Relaxed surfaces of SiTe3K12F10 (R-3m)

Miller indices refer to the conventional cell with roughly a = 7.6 Å, c = 37.0 Å. A slab's termination, or an adsorbate's site, needn't be the most stable one. Unless it was free, the lattice is the bulk crystal's, which may come from another functional.

A (11-20) slab (30 F, 36 K, 3 Si and 9 Te atoms), relaxed in r2SCAN with the first 34 atoms held:
78
Lattice="13.0844 0 0 4.3615 12.3512 0 0 0 26.9396" pbc="T T F"
K 3.271 0 11.581
K 9.813 0 11.581
K 7.646 3.159 11.557
K 14.189 3.159 11.605
K 5.452 6.176 11.581
K 11.994 6.176 11.581
K 3.257 9.192 11.605
K 9.799 9.192 11.557
F 5.851 0.976 12.273
F 11.595 11.375 12.273
K 0 0 13.47
Si 6.542 0 13.47
F 7.924 0.976 13.47
F 2.181 1.515 13.47
K 4.334 3.159 13.47
Te 10.904 3.234 13.47
F 6.542 4.595 13.47
Te 2.181 6.176 13.47
K 8.723 6.176 13.47
F 10.904 7.756 13.47
Te 6.542 9.117 13.47
K 13.112 9.192 13.47
F 15.265 10.836 13.47
F 9.522 11.375 13.47
F 5.851 0.976 14.667
F 11.595 11.375 14.667
K 14.189 3.159 15.334
K 3.257 9.192 15.334
K 3.271 0 15.358
K 9.813 0 15.358
K 7.646 3.159 15.382
K 5.452 6.176 15.358
K 11.994 6.176 15.358
K 9.799 9.192 15.382
K 3.38 9.261 8.049
K 1.439 2.845 8.068
K 11.589 6.563 8.112
K 13.985 12.205 8.069
F 4.894 11.393 8.365
F 12.307 1.075 8.461
F 13.059 4.591 9.411
Te 13.307 9.1 9.463
F 15.924 11.43 9.573
Si 17.361 12.348 9.615
K 6.169 0.258 9.704
F 1.303 0.922 9.69
F 8.736 1.368 9.763
F 4.367 7.874 9.773
K 6.801 9.136 9.831
K 10.773 3.137 9.91
Te 4.219 3.256 9.856
K 2.329 6.146 9.886
Te 8.857 6.124 9.91
F 8.743 10.832 9.973
F 4.902 11.286 10.772
F 12.313 0.944 10.856
F 12.313 0.944 16.084
F 4.902 11.286 16.168
K 10.773 3.137 17.03
Te 8.857 6.124 17.029
F 8.743 10.832 16.967
Te 4.219 3.256 17.084
K 2.329 6.146 17.053
K 6.801 9.136 17.108
K 6.169 0.258 17.235
F 8.736 1.368 17.176
F 4.367 7.874 17.167
F 1.303 0.922 17.25
Si 17.361 12.348 17.325
F 15.924 11.43 17.367
F 13.059 4.591 17.529
Te 13.307 9.1 17.476
F 12.307 1.075 18.479
F 4.894 11.393 18.575
K 11.589 6.563 18.827
K 1.439 2.845 18.872
K 3.38 9.261 18.89
K 13.985 12.205 18.87

A (11-20) slab (50 F, 60 K, 5 Si and 15 Te atoms), relaxed in r2SCAN with the first 38 atoms held:
130
Lattice="13.0844 0 0 4.3615 12.3512 0 0 0 34.4939" pbc="T T F"
F 5.851 0.976 14.667
F 11.595 11.375 14.667
K 14.189 3.159 15.334
K 3.257 9.192 15.334
K 3.271 0 15.358
K 9.813 0 15.358
K 7.646 3.159 15.382
K 5.452 6.176 15.358
K 11.994 6.176 15.358
K 9.799 9.192 15.382
F 12.394 0.976 16.05
F 5.052 11.375 16.05
Si 0 0 17.247
K 6.542 0 17.247
F 1.382 0.976 17.247
F 8.723 1.515 17.247
Te 4.361 3.234 17.247
K 10.876 3.159 17.247
F 13.084 4.595 17.247
K 2.181 6.176 17.247
Te 8.723 6.176 17.247
F 4.361 7.756 17.247
Te 13.084 9.117 17.247
K 6.57 9.192 17.247
F 8.723 10.836 17.247
F 16.064 11.375 17.247
F 12.394 0.976 18.444
F 5.052 11.375 18.444
K 3.271 0 19.136
K 9.813 0 19.136
K 7.646 3.159 19.111
K 5.452 6.176 19.136
K 11.994 6.176 19.136
K 9.799 9.192 19.111
K 14.189 3.159 19.16
K 3.257 9.192 19.16
F 5.851 0.976 19.827
F 11.595 11.375 19.827
K 1.402 2.878 8.114
K 3.356 9.243 8.145
K 11.637 6.512 8.188
K 14.009 12.184 8.172
F 4.864 11.381 8.428
F 12.245 1.041 8.532
F 13.041 4.567 9.484
Te 13.294 9.089 9.517
K 6.159 0.255 9.703
F 1.274 0.94 9.705
F 15.93 11.397 9.698
Si 17.344 12.34 9.681
F 8.714 1.35 9.838
Te 4.194 3.249 9.881
F 4.397 7.898 9.863
K 6.82 9.173 9.897
K 10.757 3.124 10.002
Te 8.879 6.14 9.953
K 2.327 6.168 10.019
F 8.738 10.863 10.022
F 4.947 11.31 10.836
F 12.318 0.941 10.928
K 7.514 3.156 11.426
K 5.61 6.152 11.431
K 9.979 9.229 11.474
K 3.174 0.034 11.575
K 9.779 0.007 11.739
K 14.124 3.105 11.686
K 12.022 6.15 11.718
K 3.372 9.224 11.785
F 5.852 0.984 12.271
F 11.612 11.375 12.266
Si 6.538 0 13.465
F 7.925 0.98 13.476
F 2.131 1.527 13.514
K 4.347 3.146 13.499
Te 10.932 3.194 13.528
F 6.545 4.591 13.464
K 8.72 6.184 13.503
Te 15.218 6.199 13.518
F 10.967 7.768 13.497
Te 6.53 9.14 13.531
F 15.265 10.83 13.528
F 9.526 11.372 13.464
K 4.368 12.341 13.519
K 13.102 9.239 13.569
K 13.102 9.239 20.925
Si 6.538 0 21.029
F 7.925 0.98 21.018
F 2.131 1.527 20.979
K 4.347 3.146 20.995
Te 10.932 3.194 20.966
F 6.545 4.591 21.03
K 8.72 6.184 20.991
Te 15.218 6.199 20.976
F 10.967 7.768 20.997
Te 6.53 9.14 20.963
F 15.265 10.83 20.966
F 9.526 11.372 21.03
K 4.368 12.341 20.975
F 5.852 0.984 22.223
F 11.612 11.375 22.228
K 3.372 9.224 22.709
K 9.779 0.007 22.755
K 14.124 3.105 22.808
K 12.022 6.15 22.776
K 3.174 0.034 22.919
K 9.979 9.229 23.02
K 7.514 3.156 23.068
K 5.61 6.152 23.063
F 12.318 0.941 23.566
F 4.947 11.31 23.658
K 10.757 3.124 24.492
Te 8.879 6.14 24.541
K 2.327 6.168 24.475
F 8.738 10.863 24.472
Te 4.194 3.249 24.613
F 4.397 7.898 24.63
K 6.82 9.173 24.597
F 8.714 1.35 24.656
K 6.159 0.255 24.791
F 1.274 0.94 24.789
F 15.93 11.397 24.796
Si 17.344 12.34 24.813
F 13.041 4.567 25.01
Te 13.294 9.089 24.976
F 12.245 1.041 25.962
F 4.864 11.381 26.066
K 11.637 6.512 26.306
K 3.356 9.243 26.349
K 14.009 12.184 26.322
K 1.402 2.878 26.38
